Relaxed surfaces of Li2Te (Fm-3m)

Miller indices refer to the conventional cell with roughly a = 6.5 Å. A slab's termination, or an adsorbate's site, needn't be the most stable one. Unless it was free, the lattice is the bulk crystal's, which may come from another functional.

A (111) slab (8 Li and 4 Te atoms), relaxed in r2SCAN+rVV10:
12
Lattice="4.5826 0 0 -2.2913 3.9687 0 0 0 27.356" pbc="T T F"
Li 2.291 1.323 7.371
Te 0 0 8.027
Li 0 2.646 9.025
Li 0 0 10.846
Te 0 2.646 11.809
Li 2.291 1.323 12.739
Li 0 2.646 14.617
Te 2.291 1.323 15.547
Li 0 0 16.51
Li 2.291 1.323 18.331
Te 0 0 19.329
Li 0 2.646 19.985

A (110) slab (28 Li and 14 Te atoms), relaxed in r2SCAN+rVV10:
42
Lattice="4.5826 0 0 0 12.9616 0 0 0 30.2992" pbc="T T F"
Te 0 6.479 7.106
Li 2.291 4.993 7.267
Li 2.291 7.967 7.264
Te 2.291 3.236 9.402
Li 0 4.931 9.397
Li 0 8.032 9.394
Te 2.291 9.726 9.396
Li 0 1.853 9.626
Li 0 11.109 9.624
Te 0 0 11.67
Li 2.291 1.641 11.707
Li 2.291 4.862 11.691
Te 0 6.481 11.74
Li 2.291 8.105 11.689
Li 2.291 11.318 11.705
Li 0 1.623 14.007
Te 2.291 3.23 14.009
Li 0 4.862 13.999
Li 0 8.1 14.003
Te 2.291 9.733 14.001
Li 0 11.339 14.01
Te 0 0.011 16.291
Li 2.291 1.618 16.293
Li 2.291 4.863 16.289
Te 0 6.469 16.298
Li 2.291 8.102 16.297
Li 2.291 11.34 16.3
Li 0 1.6 18.592
Te 2.291 3.24 18.629
Li 0 4.884 18.594
Li 0 8.097 18.61
Te 2.291 9.721 18.559
Li 0 11.34 18.609
Li 2.291 1.388 20.673
Li 2.291 5.093 20.675
Te 0 0.004 20.897
Te 0 6.476 20.903
Li 2.291 8.17 20.905
Li 2.291 11.272 20.903
Li 0 8.235 23.035
Li 0 11.209 23.033
Te 2.291 9.723 23.193

A (331) slab (20 Li and 10 Te atoms), relaxed in r2SCAN+rVV10:
30
Lattice="4.5826 0 0 2.2913 9.9876 0 0 0 28.3846" pbc="T T F"
Li 2.291 1.539 7.272
Te 4.583 0.03 7.466
Li 4.583 8.682 7.993
Li 4.583 5.1 8.876
Te 2.291 3.691 8.978
Li 4.583 2.051 9.359
Li 2.291 8.982 10.055
Te 4.583 7.359 10.435
Li 2.291 5.788 10.851
Li 2.291 2.629 11.571
Te 4.583 1.042 11.979
Li 4.583 9.466 12.338
Li 4.583 6.309 13.075
Te 2.291 4.74 13.447
Li 4.583 3.153 13.814
Li 0 0 14.571
Te 4.583 8.401 14.937
Li 2.291 6.832 15.31
Li 2.291 3.675 16.047
Te 4.583 2.112 16.406
Li 2.291 0.525 16.813
Li 4.583 7.353 17.533
Te 2.291 5.782 17.95
Li 4.583 4.159 18.33
Li 4.583 1.103 19.026
Te 4.583 9.451 19.407
Li 2.291 8.042 19.509
Li 2.291 4.459 20.391
Te 4.583 3.124 20.919
Li 2.291 1.615 21.113
